Relaxed structures from a DFT study of a vacancy of Be next to a vacancy of O in BeO (P63mc)

They can include metastable forms, forms that only their symmetry keeps from distorting, and reference structures, such as a clean host or a free molecule. Many lattices were held, and may come from another functional. Learned potentials proposed many of the starting structures, and made any amorphous part.

A supercell with the defect (111 Be and 111 O atoms), relaxed in r2SCAN:
222
Lattice="-1.3454 -11.6513 4.3706 -9.4176 -6.9908 -4.3706 9.4176 2.3303 -8.7411" pbc="T T T"
O -0.001 -7.77 -11.455
O -1.344 -5.439 -11.459
O 1.339 -5.439 -11.459
O 2.68 -3.106 -11.459
Be -0.001 -6.222 -10.931
Be 1.344 -3.884 -10.928
O -1.347 -13.209 -9.269
O 0 -10.879 -9.276
O -1.343 -8.539 -9.26
O 1.342 -8.539 -9.26
O -2.693 -6.212 -9.279
O -0.001 -6.215 -9.268
O 2.69 -6.212 -9.279
O 1.344 -3.881 -9.279
O 4.029 -3.883 -9.274
O 5.379 -1.552 -9.276
Be -1.344 -10.107 -8.758
Be 1.344 -10.107 -8.758
Be -2.696 -7.766 -8.75
Be 2.695 -7.764 -8.751
Be -1.345 -14.761 -8.739
Be 0.002 -12.428 -8.745
Be 0 -7.764 -8.748
Be -4.032 -5.435 -8.738
Be -1.349 -5.431 -8.748
Be 1.349 -5.43 -8.749
Be 4.031 -5.43 -8.74
Be 2.691 -3.105 -8.741
Be 5.386 -3.106 -8.744
Be 4.041 -0.781 -8.749
Be 6.74 -0.789 -8.75
Be 8.076 1.546 -8.744
O -1.344 -14.758 -7.09
O -2.68 -12.427 -7.087
O 0.001 -12.425 -7.088
O 2.687 -12.425 -7.087
O -4.03 -10.095 -7.088
O -1.345 -10.101 -7.094
O 1.347 -10.101 -7.094
O 4.034 -10.09 -7.087
O -5.379 -7.761 -7.091
O -2.697 -7.766 -7.099
O 2.698 -7.765 -7.099
O 5.385 -7.767 -7.091
O -4.039 -5.434 -7.096
O -1.351 -5.426 -7.103
O 1.352 -5.426 -7.103
O 4.039 -5.435 -7.094
O 6.729 -5.439 -7.086
O 0.002 -3.099 -7.098
O 2.692 -3.099 -7.094
O 5.377 -3.107 -7.089
O 8.057 -3.1 -7.062
O 4.036 -0.777 -7.094
O 6.725 -0.776 -7.087
O 0 -7.763 -7.04
Be -2.679 -15.537 -6.558
Be -4.028 -13.198 -6.554
Be -1.341 -13.205 -6.557
Be 1.347 -13.205 -6.558
Be -5.39 -10.877 -6.563
Be -2.696 -10.879 -6.56
Be 0.001 -10.879 -6.564
Be 2.699 -10.881 -6.56
Be -1.387 -8.564 -6.608
Be 1.388 -8.564 -6.608
Be -4.047 -8.546 -6.558
Be 4.045 -8.544 -6.557
Be -2.696 -6.206 -6.555
Be 2.697 -6.206 -6.555
Be 5.383 -6.211 -6.552
Be 0.001 -6.145 -6.584
Be 4.036 -3.881 -6.552
Be 6.731 -3.876 -6.553
Be 2.69 -1.556 -6.551
Be 5.388 -1.562 -6.559
Be 8.073 -1.561 -6.56
Be 6.736 0.77 -6.559
Be -5.379 -6.215 -6.549
Be -1.348 -3.871 -6.55
Be 1.349 -3.872 -6.55
O -5.379 -15.533 -4.91
O -2.689 -15.532 -4.909
O -6.716 -13.208 -4.899
O -4.028 -13.203 -4.903
O -1.341 -13.199 -4.905
O 1.343 -13.2 -4.904
O -5.379 -10.874 -4.905
O -2.684 -10.867 -4.9
O 0.001 -10.864 -4.9
O 2.686 -10.867 -4.901
O 5.38 -10.873 -4.901
O -6.729 -8.544 -4.903
O -4.036 -8.544 -4.905
O -1.344 -8.539 -4.911
O 1.344 -8.539 -4.91
O 4.036 -8.544 -4.904
O 6.728 -8.547 -4.905
Be 0 -7.738 -4.882
O -5.386 -6.216 -4.906
O -2.703 -6.225 -4.924
O 0 -6.198 -4.924
O 2.703 -6.224 -4.924
O 5.386 -6.216 -4.907
O -1.345 -3.872 -4.923
O 1.345 -3.872 -4.922
O 4.035 -3.885 -4.905
O 6.723 -3.886 -4.899
O 5.38 -1.554 -4.907
O 2.691 -1.548 -4.908
Be -4.03 -14.752 -4.368
Be -1.343 -14.756 -4.371
Be -5.387 -12.426 -4.374
Be -2.689 -12.43 -4.375
Be 0.002 -12.429 -4.37
Be -6.741 -10.109 -4.38
Be -4.045 -10.098 -4.377
Be -1.344 -10.096 -4.381
Be 1.345 -10.097 -4.382
Be 4.044 -10.099 -4.376
Be -8.077 -7.775 -4.373
Be -5.392 -7.767 -4.376
Be 5.389 -7.765 -4.376
Be -2.703 -7.748 -4.379
Be 2.702 -7.748 -4.379
Be -6.728 -5.44 -4.367
Be -4.035 -5.439 -4.36
Be 4.035 -5.438 -4.361
Be 6.727 -5.438 -4.368
Be -2.683 -3.112 -4.357
Be 0 -3.118 -4.364
Be 2.683 -3.113 -4.358
Be 5.378 -3.111 -4.369
Be 1.344 -0.789 -4.362
Be 4.035 -0.785 -4.366
Be -6.711 -14.727 -4.347
Be -1.358 -5.428 -4.313
Be 1.357 -5.427 -4.312
O -1.474 -5.386 -2.772
O 1.474 -5.385 -2.771
O -8.071 -17.094 -2.715
O -6.728 -14.76 -2.714
O -4.04 -14.755 -2.724
O -8.057 -12.422 -2.692
O -5.377 -12.427 -2.718
O -2.688 -12.429 -2.722
O 0.001 -12.41 -2.717
O -6.728 -10.097 -2.717
O -4.037 -10.097 -2.717
O -1.34 -10.072 -2.716
O 1.342 -10.072 -2.716
O 4.037 -10.096 -2.717
O -5.396 -7.767 -2.722
O -2.7 -7.777 -2.724
O 2.7 -7.776 -2.724
O 5.396 -7.767 -2.723
O -4.072 -5.442 -2.718
O 4.073 -5.441 -2.718
O -2.706 -3.084 -2.719
O 0 -3.11 -2.728
O 2.707 -3.084 -2.72
O 1.344 -0.776 -2.719
Be -8.076 -15.538 -2.173
Be -5.381 -15.534 -2.177
Be -9.418 -13.205 -2.22
Be -6.731 -13.198 -2.182
Be -4.043 -13.21 -2.182
Be -1.343 -13.207 -2.179
Be -8.074 -10.882 -2.19
Be -5.393 -10.88 -2.187
Be -2.724 -10.912 -2.18
Be 0 -10.874 -2.164
Be 2.724 -10.912 -2.181
Be -6.739 -8.548 -2.19
Be -4.089 -8.539 -2.185
Be 4.088 -8.539 -2.185
Be -5.39 -6.207 -2.183
Be -2.661 -6.172 -2.184
Be 2.661 -6.172 -2.184
Be -4.027 -3.887 -2.192
Be -1.333 -3.943 -2.198
Be 1.332 -3.943 -2.198
Be -0.001 -1.577 -2.186
Be 2.688 -1.56 -2.184
Be -1.658 -8.695 -2.054
Be 1.658 -8.695 -2.054
O -9.419 -17.867 -0.531
O -8.069 -15.538 -0.527
O -5.38 -15.537 -0.533
O -6.722 -13.207 -0.528
O -4.036 -13.201 -0.536
O -1.345 -13.199 -0.537
O -5.381 -10.873 -0.536
O -2.69 -10.873 -0.539
O 0 -10.872 -0.529
O 2.689 -10.873 -0.54
O -1.355 -8.554 -0.543
O 1.355 -8.554 -0.543
O -4.038 -8.543 -0.537
O -2.702 -6.218 -0.528
O -1.346 -3.886 -0.532
O 1.344 -3.887 -0.532
O -0.001 -1.557 -0.534
O 0 -6.236 -0.392
Be -6.722 -14.762 0.004
Be -5.379 -12.431 0.003
Be -2.691 -12.439 0.007
Be -4.041 -10.098 0.004
Be -1.343 -10.117 0.028
Be 1.342 -10.116 0.029
Be -2.706 -7.736 0.023
Be 0 -7.718 -0.001
Be -1.305 -5.461 -0.034
Be 1.305 -5.461 -0.034
Be -0.001 -3.127 -0.012
O -2.691 -12.427 1.651
O -1.347 -10.104 1.655
O 0 -7.799 1.67
Be -4.034 -13.212 2.186
Be -2.691 -10.883 2.19
Be -0.001 -10.884 2.195
Be -1.341 -8.547 2.196
